Relaxed structures from a DFT study of a Si vacancy near the interface of SiO2 on the polar faces of 4H-SiC

They can include metastable forms and reference structures, such as a clean host or a free molecule. Learned potentials proposed many of the starting structures, and made any amorphous part.

A periodic cell (C182H16O126Si239, charge +2), relaxed in HSE06:
563
Lattice="10.6704 11.089 0 -11.524 11.089 0 -0.8096 0.6209 25.9901" pbc="T T T"
C 4.058 4.632 0.518
C 3.632 15.719 0.517
C 3.168 7.622 0.645
C 2.74 18.711 0.637
C 0.971 5.298 0.741
C -4.943 6.86 0.716
C 6.155 6.861 0.719
C -2.823 9.029 0.713
C 8.272 9.03 0.717
C -3.559 12.132 0.744
C -6.59 12.722 0.663
C 4.509 12.718 0.667
C 0.543 16.387 0.734
C 1.887 2.38 0.78
C -1.081 3.048 0.811
C -1.911 6.066 0.821
C 0.186 8.287 0.826
C -5.792 9.815 0.794
C 5.306 9.814 0.802
C -8.78 10.559 0.774
C 2.32 10.557 0.781
C -0.671 11.199 0.784
C 10.425 11.202 0.784
C 7.538 12.133 0.752
C 1.462 13.465 0.779
C -1.508 14.137 0.805
C -4.491 14.976 0.792
C 6.606 14.975 0.796
C -2.339 17.154 0.817
C -0.245 19.378 0.82
Si 2.752 5.85 1.183
Si -7.897 13.985 1.245
Si 3.202 13.983 1.246
Si 2.325 16.938 1.178
Si -6.223 8.083 1.339
Si 4.875 8.083 1.345
Si -4.062 10.324 1.279
Si 7.035 10.325 1.285
Si -5.789 16.215 1.3
Si 5.308 16.215 1.302
Si 0.608 3.577 1.402
Si -2.359 4.317 1.403
Si -3.244 7.319 1.357
Si 1.897 8.816 1.361
Si -1.115 9.497 1.388
Si -7.063 11.041 1.37
Si 4.035 11.04 1.378
Si -10.065 11.749 1.394
Si 1.034 11.747 1.397
Si -4.927 13.261 1.359
Si 6.17 13.262 1.366
Si 0.182 14.665 1.395
Si -2.785 15.405 1.396
Si -0.652 17.672 1.444
Si -3.67 18.409 1.356
Si 1.468 19.906 1.352
Si -1.544 20.589 1.388
Si -0.225 6.582 1.452
Si -1.889 12.45 1.509
Si 9.207 12.451 1.515
C 2.752 5.841 3.141
C 2.325 16.928 3.133
C -3.221 7.316 3.242
C -6.22 8.07 3.225
C 4.879 8.068 3.234
C -4.062 10.309 3.2
C 7.033 10.309 3.209
C -4.929 13.236 3.246
C -7.904 13.986 3.177
C 3.195 13.981 3.177
C -5.796 16.197 3.206
C 5.301 16.197 3.205
C -3.647 18.405 3.244
C 1.478 19.892 3.241
C 0.621 3.607 3.283
C -2.361 4.355 3.277
C -0.219 6.569 3.307
C 1.91 8.802 3.254
C -1.095 9.517 3.273
C -7.063 11.034 3.251
C 4.036 11.029 3.263
C -10.056 11.755 3.275
C 1.045 11.752 3.279
C -1.919 12.472 3.344
C 6.168 13.236 3.254
C 0.196 14.693 3.274
C -2.786 15.442 3.271
C -0.646 17.658 3.299
C -1.526 20.609 3.274
C 9.175 12.473 3.352
Si 2.342 4.127 3.833
Si 4.449 6.337 3.827
Si -4.506 8.568 3.837
Si 6.593 8.569 3.839
Si -6.214 14.471 3.843
Si 4.883 14.474 3.85
Si 1.918 15.211 3.825
Si -4.084 16.678 3.849
Si 4.022 17.428 3.825
Si 0.21 1.894 3.932
Si -0.653 4.842 3.901
Si -3.661 5.593 3.858
Si 1.499 7.07 3.862
Si -1.516 7.801 3.894
Si -7.491 9.305 3.867
Si 3.611 9.301 3.88
Si 0.621 10.021 3.892
Si -2.37 10.746 3.903
Si 8.722 10.748 3.911
Si -5.353 11.512 3.862
Si 5.744 11.515 3.872
Si -8.339 12.266 3.861
Si 2.76 12.263 3.868
Si -0.214 12.98 3.926
Si -3.224 13.716 3.888
Si 7.871 13.721 3.898
Si -1.075 15.929 3.89
Si 1.074 18.158 3.851
Si -1.94 18.89 3.888
Si 0.192 21.113 3.885
C 4.458 6.337 5.742
C -4.508 8.562 5.738
C 6.594 8.559 5.749
C -6.21 14.464 5.749
C 1.921 15.209 5.739
C -4.077 16.677 5.746
C 4.027 17.43 5.732
C 1.071 18.16 5.748
C 0.198 1.898 5.808
C 2.345 4.133 5.754
C -0.656 4.849 5.781
C -3.656 5.594 5.752
C 1.496 7.073 5.763
C -1.512 7.804 5.779
C -7.491 9.303 5.763
C 3.619 9.291 5.79
C 0.628 10.023 5.792
C -2.371 10.748 5.785
C 8.714 10.75 5.799
C -5.354 11.499 5.755
C 5.741 11.501 5.77
C -8.341 12.262 5.766
C 2.762 12.253 5.777
C -0.223 12.982 5.802
C -3.225 13.713 5.77
C 7.868 13.72 5.781
C 4.886 14.467 5.752
C -1.076 15.934 5.77
C -1.936 18.892 5.776
C 0.192 21.117 5.782
Si -5.787 16.191 6.341
Si -3.653 18.406 6.342
Si 0.638 3.631 6.386
Si -2.372 4.361 6.375
Si 2.764 5.854 6.396
Si -0.218 6.577 6.373
Si -3.234 7.325 6.362
Si 4.9 8.05 6.372
Si -6.213 8.065 6.369
Si 1.914 8.792 6.404
Si -1.085 9.526 6.402
Si -4.081 10.271 6.393
Si 7.003 10.274 6.409
Si -7.061 11.023 6.387
Si 4.041 11.019 6.405
Si -10.044 11.757 6.404
Si 1.056 11.754 6.407
Si -1.943 12.477 6.381
Si 9.147 12.485 6.39
Si -4.936 13.215 6.366
Si 6.157 13.226 6.38
Si -7.912 13.98 6.385
Si 3.189 13.977 6.39
Si 0.219 14.713 6.376
Si -2.786 15.438 6.356
Si 5.302 16.199 6.361
Si 2.34 16.929 6.38
Si -0.633 17.662 6.36
Si 1.481 19.885 6.386
Si -1.514 20.619 6.397
C -3.235 7.331 8.24
C -2.781 15.434 8.235
C -5.785 16.178 8.246
C 5.299 16.2 8.247
C -0.626 17.668 8.238
C -3.64 18.409 8.239
C 0.645 3.638 8.268
C -2.368 4.358 8.256
C 2.771 5.87 8.318
C -0.209 6.585 8.253
C 4.924 8.027 8.311
C -6.212 8.064 8.266
C -9.192 8.798 8.279
C 1.926 8.796 8.31
C -1.08 9.532 8.29
C -4.082 10.274 8.287
C 6.985 10.267 8.323
C -7.065 11.022 8.286
C 4.037 11.002 8.317
C -10.049 11.762 8.296
C 1.05 11.761 8.3
C -1.946 12.474 8.255
C 9.14 12.479 8.265
C -4.942 13.202 8.25
C 6.15 13.212 8.265
C -7.91 13.98 8.287
C 3.19 13.967 8.293
C 0.224 14.715 8.257
C 2.337 16.928 8.281
C -1.519 20.623 8.284
Si -1.935 6.116 8.825
Si -1.472 14.182 8.839
Si -4.51 14.918 8.805
Si 6.562 14.947 8.837
Si -2.333 17.181 8.795
Si -5.31 17.871 8.838
Si -1.061 3.108 8.851
Si 1.056 5.358 8.916
Si -4.935 6.832 8.887
Si -7.909 7.566 8.914
Si 0.203 8.299 8.902
Si -2.799 9.042 8.902
Si -5.79 9.783 8.918
Si -8.768 10.524 8.911
Si 2.322 10.533 8.923
Si -11.767 11.269 8.903
Si -0.666 11.264 8.908
Si -3.647 11.997 8.908
Si 7.435 12.005 8.918
Si -6.642 12.74 8.931
Si 4.458 12.735 8.942
Si -9.617 13.495 8.92
Si 1.485 13.492 8.925
Si -7.493 15.7 8.903
Si 3.61 15.695 8.918
Si 0.635 16.432 8.904
Si -0.228 19.389 8.892
Si -3.231 20.136 8.887
Si 3.229 7.598 8.957
Si 5.277 9.741 8.96
C -4.515 14.921 10.65
C -2.352 17.184 10.638
C -1.049 3.094 10.713
C -1.931 6.123 10.674
C -1.461 14.172 10.701
C 6.551 14.931 10.688
C 1.085 5.382 10.824
C -4.936 6.832 10.784
C -7.912 7.571 10.819
C 0.212 8.293 10.794
C -2.799 9.045 10.797
C -5.793 9.789 10.822
C -8.778 10.53 10.799
C 2.306 10.547 10.814
C -0.676 11.277 10.8
C -3.649 12.012 10.819
C 7.411 11.977 10.825
C -9.615 13.516 10.825
C 1.478 13.506 10.833
C 3.609 15.694 10.826
C -7.461 15.752 10.802
C 0.622 16.433 10.815
C -0.248 19.385 10.783
C -3.285 20.102 10.775
C -1.114 22.359 10.794
C 3.391 7.692 10.933
C 5.192 9.579 10.931
C 4.455 12.72 10.874
C -6.649 12.753 10.86
Si -2.371 4.357 11.093
Si -2.771 15.421 11.075
Si -5.713 16.135 11.33
Si -3.61 18.345 11.326
Si -5.33 5.096 11.39
Si -0.26 6.566 11.403
Si -3.22 7.3 11.388
Si -9.208 8.805 11.415
Si 1.871 8.856 11.449
Si -1.088 9.55 11.4
Si -4.082 10.28 11.437
Si -10.06 11.77 11.401
Si 1.02 11.788 11.417
Si -4.923 13.242 11.442
Si -0.678 17.652 11.387
Si -1.526 20.626 11.386
Si -1.53 1.417 11.456
Si 0.608 3.638 11.458
Si 2.799 5.894 11.478
Si -6.203 8.065 11.463
Si 6.967 10.244 11.454
Si -7.084 11.003 11.475
Si 3.964 11.021 11.518
Si -1.945 12.514 11.454
Si 6.172 13.254 11.46
Si -7.922 14.004 11.495
Si 3.165 13.993 11.51
Si 0.175 14.716 11.458
Si 2.334 16.936 11.455
C 4.556 8.389 11.615
C -2.371 4.345 12.816
C -2.796 15.433 12.795
C 4.836 8.118 13.109
C -5.711 16.225 13.178
C -3.687 18.355 13.192
C -1.535 20.651 13.249
C -5.292 5.091 13.267
C -0.301 6.541 13.297
C -3.209 7.276 13.28
C -9.238 8.806 13.287
C 1.839 8.821 13.301
C -1.1 9.569 13.265
C -4.093 10.292 13.321
C 6.994 10.304 13.307
C -10.064 11.778 13.253
C 1.029 11.784 13.271
C -0.739 17.63 13.279
C -1.533 1.456 13.427
C 0.55 3.637 13.401
C 2.761 5.876 13.355
C -6.192 8.066 13.401
C -7.092 10.993 13.393
C 3.993 11.008 13.415
C -1.959 12.553 13.429
C -4.919 13.291 13.364
C 6.18 13.279 13.387
C -7.953 14.035 13.448
C 0.121 14.729 13.409
C 2.34 16.961 13.357
C 3.141 14.026 13.468
Si -0.919 4.8 13.846
Si -3.473 5.445 13.792
Si 4.521 6.345 13.804
Si -1.522 7.823 13.848
Si 6.613 8.559 13.839
Si -1.347 15.893 13.834
Si -3.899 16.532 13.757
Si -1.966 18.909 13.798
Si -2.754 2.892 13.879
Si -6.555 6.311 13.922
Si 1.391 7.087 13.899
Si -10.496 10.056 13.875
Si 0.579 10.073 13.899
Si -2.391 10.785 13.932
Si 8.707 10.781 13.92
Si -3.185 13.982 13.863
Si -6.19 14.537 13.916
Si 0.973 18.174 13.892
Si 0.209 1.882 13.986
Si 2.224 4.208 14.04
Si -4.448 8.536 13.959
Si -7.556 9.225 14.032
Si 3.494 9.271 14.012
Si -5.371 11.532 13.956
Si 5.725 11.544 13.978
Si -8.377 12.247 13.951
Si 2.703 12.269 13.981
Si -0.225 12.98 13.999
Si 4.909 14.522 13.968
Si 1.802 15.305 14.049
C -2.389 4.415 15.134
C -2.835 15.523 15.112
H 1.246 7.17 15.343
H 0.794 18.242 15.337
O 4.843 6.293 15.422
O -2.112 18.991 15.417
O -6.311 6.176 15.545
O -1.57 7.955 15.474
O 6.879 8.544 15.475
O -10.458 10.23 15.515
O 0.659 10.232 15.538
O 8.662 10.481 15.536
O -5.999 14.844 15.518
O 0.41 1.672 15.64
O 1.953 4.521 15.642
O -4.116 8.569 15.584
O 3.386 8.923 15.605
O -7.79 8.954 15.645
O -2.376 10.519 15.557
O 5.623 11.531 15.586
O -5.466 11.559 15.564
O -8.594 12.133 15.575
O 2.501 12.134 15.604
O 5.074 14.734 15.593
O -0.022 12.764 15.653
O 1.541 15.592 15.658
Si -2.625 9.01 16.13
Si -3.155 20.058 16.072
H -2.405 4.454 16.219
Si -10.015 11.646 16.211
Si 1.075 11.656 16.236
H -2.866 15.575 16.196
Si -6.328 16.139 16.439
Si 4.744 16.021 16.523
O 2.415 6.802 17.044
H -0.709 1.795 17.101
Si 2.383 5.187 17.068
Si -8.037 8.266 17.113
Si 3.085 8.276 17.096
Si -5.311 11.838 17.136
H -1.147 12.882 17.099
Si 1.954 16.246 17.096
O 1.997 17.86 17.072
Si 5.78 11.837 17.157
O -4.093 12.876 17.319
O 7.011 12.861 17.326
O -7.634 15.769 17.303
O 3.432 15.679 17.394
O -5.257 16.48 17.587
O -2.887 19.992 17.63
O -4.843 5.295 17.653
O -2.359 8.948 17.693
O -6.66 12.527 17.72
O 4.444 12.545 17.746
O -6.582 8.207 17.795
O 4.534 8.188 17.78
O -5.022 10.401 17.828
O -9.888 11.514 17.805
O 1.188 11.523 17.831
O -1.097 1.546 17.947
O 6.054 10.397 17.858
O -1.532 12.638 17.948
O 2.106 9.163 18.018
O -9.034 9.121 18.054
O 1.526 4.64 18.316
O 1.065 15.702 18.328
Si 8.165 13.249 18.391
Si -2.939 13.258 18.386
O -2.398 3.782 18.503
O -2.829 14.881 18.487
Si -5.528 9.086 18.633
O -2.169 6.481 18.7
Si 5.557 9.074 18.656
O -2.59 17.574 18.701
Si -2.725 7.987 18.937
Si -9.624 10.348 18.932
Si 1.465 10.341 18.938
Si -3.17 19.071 18.924
O -4.335 8.079 19.04
Si -6.974 13.329 19.097
Si 4.107 13.316 19.138
O -4.778 19.16 19.084
O -8.527 13.744 19.223
Si -5.66 16.165 19.177
Si -5.233 5.046 19.25
O 2.547 13.711 19.258
O -6.031 14.602 19.273
O 5.042 14.581 19.393
Si -2.415 5.076 19.482
Si -2.848 16.166 19.475
Si 1.893 3.746 19.636
O 0.063 9.992 19.642
Si 1.446 14.815 19.648
H -6.284 5.941 19.725
H -6.729 17.031 19.664
O -0.356 21.14 19.657
O -3.368 12.569 19.783
O 7.734 12.552 19.784
O -6.23 9.612 19.97
O 4.816 9.569 19.981
O -3.889 5.23 20.131
O -8.581 10.705 20.136
O -4.335 16.334 20.09
O 0.537 3.038 20.16
O 2.486 10.681 20.165
O 0.089 14.113 20.177
O -2.475 19.713 20.211
O -2.06 8.587 20.263
O -6.569 12.311 20.273
O 4.511 12.269 20.288
O -1.318 4.857 20.637
O -1.771 15.936 20.646
Si -7.036 10.818 20.654
Si 4.036 10.785 20.677
Si -1.013 9.682 20.81
Si -1.437 20.79 20.805
O 2.447 4.676 20.868
O 2.006 15.75 20.875
Si -0.507 3.607 21.276
O -1.853 10.978 21.288
O 9.238 10.978 21.313
Si -2.852 12.256 21.277
Si 8.246 12.26 21.283
Si -0.951 14.693 21.289
O -1.539 2.461 21.721
O -1.978 13.545 21.737
O 1.061 6.706 21.765
O 0.631 17.789 21.763
O -0.246 9.014 22.07
O -0.681 20.094 22.056
Si 1.662 5.255 22.172
O -6.584 10.721 22.205
O 4.518 10.694 22.22
O -4.169 12.03 22.211
O 6.924 12.039 22.214
Si 1.227 16.337 22.176
O 0.423 4.221 22.472
O -0.021 15.314 22.48
Si 0.197 7.638 22.767
Si -0.233 18.725 22.76
Si -5.469 11.538 23.067
Si 5.627 11.534 23.069
O -1.115 6.787 23.229
O -1.548 17.878 23.224
O 2.538 5.501 23.511
O 2.105 16.581 23.514
O -6.289 12.662 23.859
O 4.8 12.658 23.854
O 0.717 19.018 24.045
O -2.262 4.462 24.139
O 1.146 7.926 24.054
O -2.69 15.55 24.132
O -7.408 14.789 24.245
O 3.691 14.786 24.25
O -1.34 2.032 24.34
O -6.024 5.992 24.331
O -7.163 8.184 24.288
O -4.419 8.242 24.309
O 3.934 8.183 24.294
O -4.934 10.643 24.289
O 6.166 10.65 24.297
O -1.759 13.121 24.343
O -6.447 17.082 24.334
O -4.847 19.335 24.312
O -8.712 10.119 24.355
O 2.388 10.118 24.362
O -2.387 10.379 24.361
O -11.097 11.249 24.357
O 0.002 11.243 24.361
O -8.894 12.672 24.387
O 2.201 12.671 24.394
O -2.812 21.466 24.365
Si -1.499 5.876 24.498
Si -1.928 16.965 24.492
Si -7.845 16.264 24.616
Si 3.25 16.261 24.617
Si -5.781 7.513 24.837
Si 5.317 7.515 24.84
Si -8.659 8.564 24.774
Si 2.439 8.563 24.782
Si -3.784 9.673 24.846
Si 7.314 9.676 24.85
Si -7.442 13.293 24.766
Si 3.654 13.291 24.769
Si -9.597 11.324 24.921
Si 1.501 11.321 24.927
Si -1.463 11.628 24.909
Si 9.633 11.63 24.909
Si -2.297 3.121 25.075
Si -2.721 14.209 25.069
O -0.093 5.662 25.322
O -0.522 16.752 25.315
O -2.53 6.768 25.382
O -4.069 13.228 25.362
O 7.025 13.228 25.369
O -2.962 17.855 25.377
H 0.994 3.01 25.676
H -0.638 8.862 25.721
H -6.631 10.448 25.691
H 4.466 10.447 25.699
H 0.572 14.091 25.675
H -5.272 15.585 25.688
H 5.826 15.581 25.691
H -1.076 19.955 25.715
